Relaxed crystal structures

Ti2CCl2 (P-3m1), relaxed in r2SCAN:
{"group": "P-3m1", "cell": {"a": 3.225, "c": 8.899}, "sites": [["C", "1a", 0, 0, 0], ["Ti", "2d", "1/3", "2/3", 0.1221], ["Cl", "2d", "2/3", "1/3", 0.3095]]}
